Relaxed structures from a DFT study of these cases:
- (cyclopentadienyl)tris(dimethylamido)hafnium adsorbed on a full inhibitor layer of HCOOH (bound by HCOOH → CHO2* + ½ H2; 7.4 per nm²) on bare W(110)
- the reaction HfCp(NMe2)3 → C11H22HfN3* + H* (by C-H scission; HfCp(NMe2)3 = (cyclopentadienyl)tris(dimethylamido)hafnium) at a full inhibitor layer of HCOOH (bound by HCOOH → CHO2* + ½ H2; 7.4 per nm²) on bare W(110)
- the reaction HfCp(NMe2)3 → Hf(C5H5)(NMe2)2* + NMe2* (HfCp(NMe2)3 = (cyclopentadienyl)tris(dimethylamido)hafnium) at a full inhibitor layer of HCOOH (bound by HCOOH → CHO2* + ½ H2; 7.4 per nm²) on bare W(110)
- the reaction [CHO2]* + HfCp(NMe2)3 → NMe2* + [CHO2]Hf(C5H5)(NMe2)2* (HfCp(NMe2)3 = (cyclopentadienyl)tris(dimethylamido)hafnium) at a full inhibitor layer of HCOOH (bound by HCOOH → CHO2* + ½ H2; 7.4 per nm²) on bare W(110)
- (cyclopentadienyl)tris(dimethylamido)hafnium adsorbed on a full inhibitor layer of HCOOH (bound by HCOOH → CHO2* + ½ H2; 7.4 per nm²), less one molecule per cell, on bare W(110)
- the reaction HfCp(NMe2)3 → C11H22HfN3* + H* (by C-H scission; HfCp(NMe2)3 = (cyclopentadienyl)tris(dimethylamido)hafnium) at a full inhibitor layer of HCOOH (bound by HCOOH → CHO2* + ½ H2; 7.4 per nm²), less one molecule per cell, on bare W(110)
- the reaction [CHO2]* + HfCp(NMe2)3 → NMe2* + [CHO2]Hf(C5H5)(NMe2)2* (HfCp(NMe2)3 = (cyclopentadienyl)tris(dimethylamido)hafnium) at a full inhibitor layer of HCOOH (bound by HCOOH → CHO2* + ½ H2; 7.4 per nm²), less one molecule per cell, on bare W(110)
- the reaction HfCp(NMe2)3 → Hf(C5H5)(NMe2)2* + NMe2* (HfCp(NMe2)3 = (cyclopentadienyl)tris(dimethylamido)hafnium) at a full inhibitor layer of HCOOH (bound by HCOOH → CHO2* + ½ H2; 7.4 per nm²), less one molecule per cell, on bare W(110)

They can include metastable forms and reference structures, such as a clean host or a free molecule. Learned potentials proposed many of the starting structures, and made any amorphous part.

A slab (C22H34HfN3O22W84), relaxed in r2SCAN+rVV10 with the first 42 atoms held:
166
Lattice="12.9382 0 0 -5.9863 11.47 0 0 0 30" pbc="T T F"
W 3.862 0.273 6
W 11.586 0.819 6
W 6.373 1.365 6
W 1.159 1.912 6
W 8.883 2.458 6
W 3.669 3.004 6
W -1.545 3.55 6
W 6.179 4.096 6
W 0.965 4.643 6
W 8.69 5.189 6
W 3.476 5.735 6
W -1.738 6.281 6
W 5.986 6.827 6
W 0.772 7.374 6
W 8.497 7.92 6
W 3.283 8.466 6
W -1.931 9.012 6
W 5.793 9.558 6
W 0.579 10.104 6
W -4.635 10.651 6
W 3.09 11.197 6
W 0 0 8.235
W 7.724 0.546 8.235
W 2.51 1.092 8.235
W 10.235 1.639 8.235
W 5.021 2.185 8.235
W -0.193 2.731 8.235
W 7.531 3.277 8.235
W 2.317 3.823 8.235
W 10.042 4.37 8.235
W 4.828 4.916 8.235
W -0.386 5.462 8.235
W 7.338 6.008 8.235
W 2.124 6.554 8.235
W -3.09 7.101 8.235
W 4.635 7.647 8.235
W -0.579 8.193 8.235
W 7.145 8.739 8.235
W 1.931 9.285 8.235
W -3.283 9.832 8.235
W 4.441 10.378 8.235
W -0.772 10.924 8.235
W 3.861 0.266 10.461
W 11.591 0.823 10.465
W 6.362 1.359 10.466
W 1.163 1.907 10.468
W 8.886 2.457 10.459
W 3.662 3.002 10.462
W -1.541 3.548 10.466
W 6.18 4.095 10.468
W 0.962 4.645 10.464
W 8.696 5.189 10.46
W 3.474 5.735 10.459
W -1.74 6.286 10.465
W 5.994 6.827 10.457
W 0.769 7.373 10.466
W 8.496 7.93 10.466
W 3.292 8.464 10.46
W -1.928 9.017 10.461
W 5.787 9.564 10.463
W 0.579 10.099 10.47
W -4.63 10.653 10.469
W 3.082 11.198 10.461
W 12.915 0.042 12.674
W 7.74 0.52 12.658
W 2.489 1.091 12.692
W 10.203 1.678 12.668
W 5.032 2.163 12.655
W -0.236 2.742 12.68
W 7.519 3.288 12.656
W 2.358 3.812 12.671
W 9.999 4.38 12.669
W 4.845 4.907 12.655
W -0.346 5.46 12.675
W 7.32 6.024 12.66
W 2.159 6.512 12.666
W -3.068 7.098 12.667
W 4.635 7.673 12.667
W -0.561 8.163 12.688
W 7.146 8.724 12.665
W 1.942 9.292 12.667
W -3.287 9.849 12.686
W 4.444 10.365 12.669
W -0.797 10.927 12.722
O 7.982 0.577 14.731
O 9.965 1.606 14.742
O 5.255 2.249 14.74
O 7.297 3.156 14.733
O 2.399 3.592 14.743
O 9.935 4.611 14.746
O 5.066 5.031 14.736
O -0.315 5.224 14.749
O 7.105 5.944 14.739
O 2.406 6.572 14.738
O -3.125 6.84 14.739
O 4.387 7.612 14.743
O -0.287 8.235 14.739
O 7.369 8.792 14.741
O 1.731 9.189 14.722
O 4.686 10.455 14.742
O -0.692 10.929 14.712
O 2.485 1.36 14.763
O -0.283 2.991 14.753
O -3.522 9.69 14.755
O 6.692 11.441 14.751
C 8.976 1.079 15.319
C 2.428 2.48 15.338
C 6.289 2.67 15.32
C -0.303 4.109 15.336
C 6.076 5.518 15.321
C 9.848 5.727 15.328
C 3.393 7.095 15.322
C 0.726 8.714 15.324
C -4.539 9.218 15.331
C 5.686 10.949 15.329
C -1.058 11.091 15.927
H -2.097 11.4 16.093
H 8.982 1.055 16.414
H 2.395 2.488 16.43
H 6.314 2.61 16.413
H -0.31 4.112 16.43
H 6.054 5.565 16.415
H 9.808 5.731 16.422
H 3.388 7.096 16.417
H 0.72 8.722 16.414
H -4.533 9.186 16.425
H 5.682 10.947 16.424
H -2.078 8.22 16.602
O -0.279 10.891 16.868
H -0.146 6.804 17.2
H 4.268 1.997 17.369
C -2.133 8.446 17.677
H -2.635 9.423 17.77
H 2.185 0.494 17.865
H 2.322 9.757 18.038
C -0.181 7.196 18.231
H -2.805 7.712 18.158
H 7.662 0.869 18.289
N -0.825 8.479 18.296
C 4.484 1.821 18.439
H 5.563 1.942 18.567
H 0.844 7.257 18.603
H -0.707 6.436 18.837
C 2.606 0.448 18.888
N 4.048 0.527 18.899
C 1.909 10.221 18.922
H 3.994 2.636 18.998
C 7.564 0.117 19.057
Hf -0.644 10.356 19.133
H -3.711 10.983 19.344
H 2.146 1.276 19.453
C 1.574 9.575 20.135
C 7.01 0.314 20.345
H -1.804 7.684 20.406
H 1.686 8.524 20.352
H 6.64 1.246 20.746
N -1.889 9.758 20.702
C 1.026 10.537 21.011
C -2.078 8.407 21.173
H 3.806 0.246 21.397
H -3.126 8.226 21.464
C -2.313 10.686 21.728
H 0.652 10.347 22.006
H -3.375 10.545 21.987
H -1.47 8.192 22.071
H -1.746 10.548 22.667

A slab (C22H34HfN3O22W84), relaxed in r2SCAN+rVV10 with the first 42 atoms held:
166
Lattice="12.9382 0 0 -5.9863 11.47 0 0 0 30" pbc="T T F"
W 3.862 0.273 6
W 11.586 0.819 6
W 6.373 1.365 6
W 1.159 1.912 6
W 8.883 2.458 6
W 3.669 3.004 6
W -1.545 3.55 6
W 6.179 4.096 6
W 0.965 4.643 6
W 8.69 5.189 6
W 3.476 5.735 6
W -1.738 6.281 6
W 5.986 6.827 6
W 0.772 7.374 6
W 8.497 7.92 6
W 3.283 8.466 6
W -1.931 9.012 6
W 5.793 9.558 6
W 0.579 10.104 6
W -4.635 10.651 6
W 3.09 11.197 6
W 0 0 8.235
W 7.724 0.546 8.235
W 2.51 1.092 8.235
W 10.235 1.639 8.235
W 5.021 2.185 8.235
W -0.193 2.731 8.235
W 7.531 3.277 8.235
W 2.317 3.823 8.235
W 10.042 4.37 8.235
W 4.828 4.916 8.235
W -0.386 5.462 8.235
W 7.338 6.008 8.235
W 2.124 6.554 8.235
W -3.09 7.101 8.235
W 4.635 7.647 8.235
W -0.579 8.193 8.235
W 7.145 8.739 8.235
W 1.931 9.285 8.235
W -3.283 9.832 8.235
W 4.441 10.378 8.235
W -0.772 10.924 8.235
W 3.862 0.266 10.462
W 11.591 0.822 10.463
W 6.362 1.357 10.468
W 1.161 1.907 10.467
W 8.884 2.458 10.459
W 3.661 3.002 10.462
W -1.542 3.549 10.465
W 6.18 4.095 10.468
W 0.962 4.646 10.464
W 8.696 5.189 10.46
W 3.475 5.734 10.459
W -1.74 6.286 10.465
W 5.995 6.826 10.458
W 0.769 7.373 10.464
W 8.495 7.929 10.466
W 3.293 8.463 10.46
W -1.927 9.019 10.464
W 5.788 9.564 10.463
W 0.58 10.099 10.471
W -4.631 10.653 10.47
W 3.081 11.198 10.462
W 12.913 0.04 12.676
W 7.743 0.518 12.663
W 2.481 1.093 12.689
W 10.205 1.679 12.664
W 5.029 2.164 12.651
W -0.235 2.741 12.678
W 7.517 3.288 12.659
W 2.358 3.816 12.669
W 9.998 4.38 12.67
W 4.845 4.908 12.654
W -0.345 5.459 12.674
W 7.322 6.023 12.66
W 2.159 6.514 12.663
W -3.069 7.095 12.667
W 4.636 7.673 12.666
W -0.561 8.161 12.684
W 7.145 8.724 12.666
W 1.94 9.29 12.666
W -3.288 9.85 12.685
W 4.441 10.364 12.667
W -0.795 10.928 12.754
O 8.002 0.586 14.736
O 9.98 1.625 14.73
O 5.242 2.25 14.733
O -0.275 2.985 14.748
O 7.286 3.149 14.741
O 2.421 3.611 14.748
O 9.937 4.613 14.747
O 5.067 5.033 14.737
O -0.314 5.218 14.748
O 7.109 5.939 14.74
O 2.411 6.571 14.732
O -3.116 6.844 14.744
O 4.391 7.612 14.745
O -0.311 8.243 14.738
O 7.369 8.779 14.748
O 1.71 9.193 14.719
O -3.518 9.663 14.749
O 4.673 10.456 14.736
O -0.668 10.92 14.722
O 2.467 1.38 14.754
O 6.682 11.433 14.753
C 8.989 1.11 15.318
C 2.466 2.497 15.336
C 6.278 2.654 15.321
C -0.3 4.101 15.332
C 6.079 5.515 15.321
C 9.855 5.729 15.33
C 3.402 7.081 15.319
C 0.688 8.749 15.321
C -4.531 9.193 15.331
C 5.672 10.946 15.33
C -1.196 11.204 15.89
H -2.275 11.385 15.859
H 8.992 1.113 16.412
H 2.505 2.497 16.43
H 6.304 2.566 16.412
H -0.309 4.102 16.427
H 6.058 5.562 16.415
H 9.816 5.73 16.424
H 3.4 7.063 16.414
H 0.687 8.784 16.414
H -4.507 9.146 16.424
H 5.654 10.948 16.425
H 2.97 9.427 16.659
H 0.889 6.363 16.807
O -0.55 11.246 16.919
H -1.125 7.78 17.213
C 3.107 9.821 17.655
H 1.486 11.334 17.761
C 1.024 6.39 17.897
H 2.082 6.215 18.119
C 2.354 10.882 18.224
H 0.466 5.534 18.315
C -0.855 7.807 18.28
N 0.572 7.634 18.487
H 4.832 8.66 18.453
C 4.104 9.447 18.586
H -1.188 8.761 18.688
H -1.421 6.999 18.774
C 2.903 11.171 19.495
Hf 1.822 8.855 19.57
H 6.15 0.147 19.701
C 3.975 10.283 19.724
H 8.523 0.437 20.194
H -1.302 11.001 20.45
H 4.579 10.245 20.618
C -0.211 11.083 20.573
H 0.965 6.297 20.703
N 2.768 7.399 20.677
N 0.391 9.774 20.695
H 2.433 5.312 20.779
H 4.559 6.295 20.841
H 4.764 8.052 20.848
C 1.976 6.257 21.111
C 4.116 7.245 21.18
H 5.952 0.229 21.469
H -1.305 8.898 21.609
C -0.227 9.04 21.783
H 0.223 8.054 21.907
H 1.901 6.21 22.208
H 4.138 7.226 22.28
H -0.12 9.572 22.741

A slab (C22H34HfN3O22W84), relaxed in r2SCAN+rVV10 with the first 42 atoms held:
166
Lattice="12.9382 0 0 -5.9863 11.47 0 0 0 30" pbc="T T F"
W 3.862 0.273 6
W 11.586 0.819 6
W 6.373 1.365 6
W 1.159 1.912 6
W 8.883 2.458 6
W 3.669 3.004 6
W -1.545 3.55 6
W 6.179 4.096 6
W 0.965 4.643 6
W 8.69 5.189 6
W 3.476 5.735 6
W -1.738 6.281 6
W 5.986 6.827 6
W 0.772 7.374 6
W 8.497 7.92 6
W 3.283 8.466 6
W -1.931 9.012 6
W 5.793 9.558 6
W 0.579 10.104 6
W -4.635 10.651 6
W 3.09 11.197 6
W 0 0 8.235
W 7.724 0.546 8.235
W 2.51 1.092 8.235
W 10.235 1.639 8.235
W 5.021 2.185 8.235
W -0.193 2.731 8.235
W 7.531 3.277 8.235
W 2.317 3.823 8.235
W 10.042 4.37 8.235
W 4.828 4.916 8.235
W -0.386 5.462 8.235
W 7.338 6.008 8.235
W 2.124 6.554 8.235
W -3.09 7.101 8.235
W 4.635 7.647 8.235
W -0.579 8.193 8.235
W 7.145 8.739 8.235
W 1.931 9.285 8.235
W -3.283 9.832 8.235
W 4.441 10.378 8.235
W -0.772 10.924 8.235
W -1.753 6.264 10.447
W 3.87 0.267 10.472
W 11.596 0.82 10.462
W 6.363 1.365 10.473
W 1.167 1.907 10.466
W 8.886 2.456 10.456
W 3.664 3.006 10.462
W -1.539 3.545 10.463
W 6.178 4.097 10.47
W 0.959 4.648 10.467
W 8.693 5.188 10.46
W 3.468 5.746 10.464
W 5.993 6.828 10.455
W 0.77 7.378 10.463
W 8.496 7.924 10.468
W 3.283 8.472 10.477
W -1.924 9.011 10.466
W 5.79 9.566 10.463
W 0.587 10.117 10.47
W -4.621 10.649 10.47
W 3.081 11.193 10.476
W -0.58 8.149 12.558
W -0.002 0.042 12.672
W 7.754 0.547 12.658
W 2.488 1.102 12.685
W 10.219 1.683 12.666
W 5.03 2.167 12.661
W -0.231 2.735 12.668
W 7.515 3.298 12.66
W 2.35 3.829 12.656
W 9.995 4.373 12.658
W 4.836 4.919 12.652
W -0.355 5.481 12.676
W 7.313 6.025 12.658
W 2.14 6.536 12.707
W -3.062 7.09 12.674
W 4.641 7.672 12.662
W 7.152 8.721 12.664
W -3.286 9.831 12.699
W 4.472 10.379 12.67
W -0.797 10.942 12.736
W 1.956 9.286 12.765
H 0.204 9.44 13.592
O 8.012 0.653 14.739
O 10.01 1.649 14.746
O -0.286 2.961 14.747
O 7.279 3.181 14.743
O 2.391 3.667 14.744
O 9.897 4.578 14.737
O 5.056 5.033 14.736
O 7.092 5.953 14.737
O 4.446 7.595 14.719
O 4.728 10.491 14.731
O 2.415 1.437 14.755
O 5.24 2.265 14.755
O -0.336 5.193 14.766
O 2.432 6.619 14.761
O -3.152 6.811 14.767
O 7.361 8.784 14.752
O 2.249 9.297 14.761
O -3.522 9.658 14.779
O 6.742 11.451 14.758
O -0.723 10.939 14.854
C 9.012 1.149 15.326
C 2.411 2.556 15.333
C 6.272 2.697 15.329
C -0.325 4.07 15.339
C 6.061 5.53 15.318
C 9.776 5.681 15.33
C 3.44 7.133 15.325
C 5.728 10.965 15.33
C -4.555 9.202 15.352
H -0.326 7.235 15.5
H 3.562 0.177 15.693
H -1.511 8.672 15.677
C -1.465 11.157 15.841
C 1.957 9.732 15.953
H 1.04 10.325 16.016
C -0.759 8.024 16.118
H 9.012 1.133 16.421
H 2.417 2.56 16.428
H 6.297 2.652 16.424
H -0.352 4.06 16.435
H 6.035 5.592 16.412
H 9.657 5.657 16.416
H 3.451 7.164 16.416
H -4.546 9.185 16.448
H 5.711 10.951 16.425
O 2.639 9.49 16.941
O -1.118 10.825 17.012
H 0.897 6.537 17.11
H 1.487 0.17 17.256
N -0.422 8.174 17.337
H 3.088 0.747 17.75
H -3.142 7.651 17.693
C 0.568 7.247 17.875
C 2.198 0.223 18.097
H 1.429 7.817 18.225
H -2.342 6.185 18.296
C -2.907 7.084 18.6
H 7.467 9.738 18.59
N -3.452 10.377 18.616
H 0.129 6.718 18.723
H 6.138 0.887 18.803
Hf -1.505 9.684 18.778
H 1.729 0.844 18.877
H 1.635 10.142 18.92
H 9.074 6.738 19.02
C -4.622 9.839 19.286
C 6 0.08 19.505
N -2.156 7.879 19.551
C 0.801 10.376 19.57
H -4.412 8.865 19.721
H -4.964 10.505 20.094
C -1.022 11.452 20.46
H 4.189 0.71 20.64
H -1.423 6.165 20.553
C 0.251 9.55 20.575
C -1.958 7.109 20.755
H 0.616 8.574 20.859
C -0.882 10.207 21.119
H -2.92 6.827 21.21
H -1.388 7.661 21.499
H -1.531 9.834 21.897

A slab (C21H33HfN3O20W84), relaxed in r2SCAN+rVV10 with the first 42 atoms held:
162
Lattice="12.9382 0 0 -5.9863 11.47 0 0 0 30" pbc="T T F"
W 3.862 0.273 6
W 11.586 0.819 6
W 6.373 1.365 6
W 1.159 1.912 6
W 8.883 2.458 6
W 3.669 3.004 6
W -1.545 3.55 6
W 6.179 4.096 6
W 0.965 4.643 6
W 8.69 5.189 6
W 3.476 5.735 6
W -1.738 6.281 6
W 5.986 6.827 6
W 0.772 7.374 6
W 8.497 7.92 6
W 3.283 8.466 6
W -1.931 9.012 6
W 5.793 9.558 6
W 0.579 10.104 6
W -4.635 10.651 6
W 3.09 11.197 6
W 0 0 8.235
W 7.724 0.546 8.235
W 2.51 1.092 8.235
W 10.235 1.639 8.235
W 5.021 2.185 8.235
W -0.193 2.731 8.235
W 7.531 3.277 8.235
W 2.317 3.823 8.235
W 10.042 4.37 8.235
W 4.828 4.916 8.235
W -0.386 5.462 8.235
W 7.338 6.008 8.235
W 2.124 6.554 8.235
W -3.09 7.101 8.235
W 4.635 7.647 8.235
W -0.579 8.193 8.235
W 7.145 8.739 8.235
W 1.931 9.285 8.235
W -3.283 9.832 8.235
W 4.441 10.378 8.235
W -0.772 10.924 8.235
W 6.377 1.381 10.449
W -1.94 8.993 10.447
W 3.867 0.261 10.461
W 11.594 0.822 10.465
W 1.17 1.903 10.474
W 8.887 2.458 10.46
W 3.665 3.002 10.471
W -1.537 3.548 10.466
W 6.177 4.096 10.472
W 0.964 4.646 10.469
W 8.694 5.19 10.461
W 3.471 5.735 10.464
W -1.74 6.285 10.469
W 5.989 6.829 10.461
W 0.766 7.371 10.469
W 8.492 7.929 10.471
W 3.286 8.467 10.467
W 5.786 9.566 10.466
W 0.579 10.101 10.467
W -4.63 10.649 10.473
W 3.083 11.201 10.464
W -0.778 10.919 12.556
W 12.915 0.039 12.676
W 7.732 0.523 12.671
W 2.51 1.075 12.711
W 10.208 1.681 12.661
W 5.046 2.145 12.672
W -0.223 2.741 12.678
W 7.516 3.286 12.659
W 2.364 3.808 12.682
W 10 4.381 12.665
W 4.841 4.907 12.659
W -0.348 5.466 12.68
W 7.315 6.028 12.66
W 2.148 6.515 12.674
W -3.07 7.097 12.675
W 4.622 7.681 12.672
W -0.578 8.184 12.694
W 7.142 8.728 12.669
W 1.921 9.303 12.671
W -3.276 9.84 12.699
W 4.443 10.373 12.674
O 9.982 1.652 14.739
O 7.29 3.183 14.74
O 9.925 4.595 14.742
O 5.059 5.041 14.742
O 7.093 5.966 14.744
O 7.363 8.804 14.748
O 8.006 0.606 14.758
O 2.53 1.337 14.771
O 5.264 2.239 14.752
O -0.263 2.988 14.756
O 2.439 3.57 14.761
O -0.319 5.222 14.757
O 2.388 6.578 14.75
O -3.135 6.826 14.754
O 4.37 7.618 14.755
O -0.352 8.36 14.775
O 1.715 9.213 14.751
O -3.52 9.688 14.774
O 4.673 10.474 14.754
O 6.687 11.448 14.759
C 8.991 1.152 15.328
C 2.517 2.456 15.35
C 6.277 2.708 15.331
C -0.292 4.103 15.338
C 6.064 5.541 15.325
C 9.828 5.705 15.329
C 3.379 7.094 15.331
C 0.7 8.755 15.345
C -4.551 9.237 15.34
C 5.679 10.962 15.336
H 0.494 11.377 16.28
H 8.983 1.194 16.423
H 2.578 2.457 16.442
H 6.282 2.696 16.425
H -0.293 4.104 16.434
H 6.031 5.608 16.418
H 9.768 5.695 16.422
H 3.376 7.085 16.427
H 0.732 8.709 16.439
H -4.56 9.225 16.435
H 5.673 10.964 16.432
H -2.036 10.563 16.515
H -0.457 6.638 16.89
H -2.591 7.907 16.928
H 2.361 10.596 17.088
C 5.854 0.042 17.151
C -1.474 11.093 17.272
H 3.439 9.246 17.366
C 2.841 10.017 17.873
C -0.354 6.847 17.965
C -2.437 7.994 18.012
H 0.711 6.9 18.198
C 6.218 0.718 18.346
N -1.028 8.077 18.34
H -2.975 8.878 18.363
H 3.553 10.669 18.41
C 4.048 0.022 18.548
H -0.775 5.988 18.514
H -2.903 7.12 18.496
H 7.188 1.142 18.568
N 1.87 9.433 18.775
Hf -0.14 9.776 19.028
H -2.923 11.314 18.955
C 5.1 0.708 19.21
H 3.039 7.706 19.157
C 2.541 8.529 19.697
H 5.055 1.126 20.204
H 3.32 9.049 20.276
H 1.833 8.093 20.404
N -0.362 9.528 21.042
H -1.642 7.874 21.058
H 0.935 11.143 21.412
C -1.18 8.574 21.756
C 0.289 10.445 21.953
H -1.98 9.066 22.331
H -0.583 7.993 22.476
H -0.432 11.041 22.536
H 0.925 9.91 22.675

A slab (C21H33HfN3O20W84), relaxed in r2SCAN+rVV10 with the first 42 atoms held:
162
Lattice="12.9382 0 0 -5.9863 11.47 0 0 0 30" pbc="T T F"
W 3.862 0.273 6
W 11.586 0.819 6
W 6.373 1.365 6
W 1.159 1.912 6
W 8.883 2.458 6
W 3.669 3.004 6
W -1.545 3.55 6
W 6.179 4.096 6
W 0.965 4.643 6
W 8.69 5.189 6
W 3.476 5.735 6
W -1.738 6.281 6
W 5.986 6.827 6
W 0.772 7.374 6
W 8.497 7.92 6
W 3.283 8.466 6
W -1.931 9.012 6
W 5.793 9.558 6
W 0.579 10.104 6
W -4.635 10.651 6
W 3.09 11.197 6
W 0 0 8.235
W 7.724 0.546 8.235
W 2.51 1.092 8.235
W 10.235 1.639 8.235
W 5.021 2.185 8.235
W -0.193 2.731 8.235
W 7.531 3.277 8.235
W 2.317 3.823 8.235
W 10.042 4.37 8.235
W 4.828 4.916 8.235
W -0.386 5.462 8.235
W 7.338 6.008 8.235
W 2.124 6.554 8.235
W -3.09 7.101 8.235
W 4.635 7.647 8.235
W -0.579 8.193 8.235
W 7.145 8.739 8.235
W 1.931 9.285 8.235
W -3.283 9.832 8.235
W 4.441 10.378 8.235
W -0.772 10.924 8.235
W 6.377 1.38 10.449
W -1.94 8.994 10.446
W 3.867 0.261 10.462
W 11.595 0.822 10.466
W 1.17 1.903 10.475
W 8.888 2.457 10.46
W 3.666 3.002 10.472
W -1.536 3.547 10.467
W 6.178 4.096 10.473
W 0.964 4.645 10.47
W 8.694 5.189 10.462
W 3.471 5.734 10.464
W -1.74 6.285 10.469
W 5.989 6.828 10.462
W 0.765 7.371 10.47
W 8.492 7.929 10.47
W 3.285 8.467 10.467
W 5.785 9.566 10.466
W 0.578 10.101 10.468
W -4.629 10.649 10.474
W 3.084 11.201 10.465
W -0.778 10.92 12.558
W 12.915 0.041 12.677
W 7.732 0.521 12.669
W 2.51 1.075 12.712
W 10.209 1.681 12.661
W 5.048 2.147 12.671
W -0.222 2.741 12.68
W 7.518 3.284 12.657
W 2.366 3.808 12.682
W 10.001 4.381 12.665
W 4.842 4.906 12.659
W -0.35 5.465 12.681
W 7.315 6.026 12.659
W 2.146 6.515 12.674
W -3.072 7.097 12.674
W 4.62 7.679 12.673
W -0.58 8.184 12.694
W 7.141 8.727 12.667
W 1.922 9.305 12.672
W -3.275 9.839 12.699
W 4.443 10.372 12.674
O 9.982 1.65 14.738
O 7.294 3.18 14.739
O 9.927 4.595 14.741
O 5.062 5.04 14.742
O 7.097 5.963 14.742
O 2.385 6.577 14.749
O -3.138 6.825 14.749
O 7.362 8.802 14.745
O 8.006 0.603 14.756
O 2.532 1.337 14.772
O 5.268 2.236 14.752
O -0.263 2.989 14.756
O 2.44 3.57 14.761
O -0.318 5.224 14.759
O 4.368 7.615 14.756
O -0.354 8.362 14.774
O 1.714 9.213 14.75
O -3.521 9.687 14.775
O 4.674 10.472 14.753
O 6.688 11.448 14.759
C 8.99 1.151 15.327
C 6.282 2.704 15.331
C -0.291 4.105 15.339
C 6.07 5.534 15.324
C 9.829 5.706 15.328
C 3.377 7.09 15.332
C 0.698 8.759 15.346
C -4.552 9.233 15.34
C 5.68 10.96 15.335
C 2.518 2.457 15.35
H 0.537 11.42 16.325
H 8.98 1.196 16.422
H 2.579 2.459 16.443
H 6.289 2.69 16.425
H -0.292 4.106 16.435
H 6.045 5.591 16.418
H 9.771 5.699 16.421
H 3.375 7.078 16.428
H 0.728 8.714 16.44
H -4.562 9.217 16.435
H 5.674 10.962 16.432
H -1.998 10.643 16.586
H -2.512 7.953 16.848
H -0.413 6.637 16.945
H 2.407 10.592 17.092
C 5.917 0.078 17.21
H 3.474 9.226 17.334
C -1.415 11.147 17.347
C -2.41 8.059 17.936
C 2.896 10 17.861
C -0.351 6.871 18.019
H -2.946 8.959 18.244
H 0.705 6.911 18.294
N -1.018 8.122 18.332
C 6.314 0.715 18.415
H -2.916 7.203 18.413
H 3.627 10.636 18.389
C 4.137 0.048 18.641
H 7.296 1.115 18.631
H -0.809 6.033 18.57
N 1.937 9.421 18.779
H 3.069 7.662 19.123
Hf -0.07 9.775 19.054
H -2.828 11.34 19.064
C 5.212 0.698 19.301
C 2.615 8.499 19.677
H 3.43 8.998 20.225
H 5.194 1.091 20.307
H 1.921 8.084 20.41
H -1.598 7.847 21.033
N -0.262 9.454 21.061
H 1.092 11.013 21.465
C -1.104 8.502 21.751
C 0.432 10.317 21.992
H -0.517 7.875 22.44
H -1.878 8.999 22.356
H -0.262 10.913 22.607
H 1.061 9.736 22.685
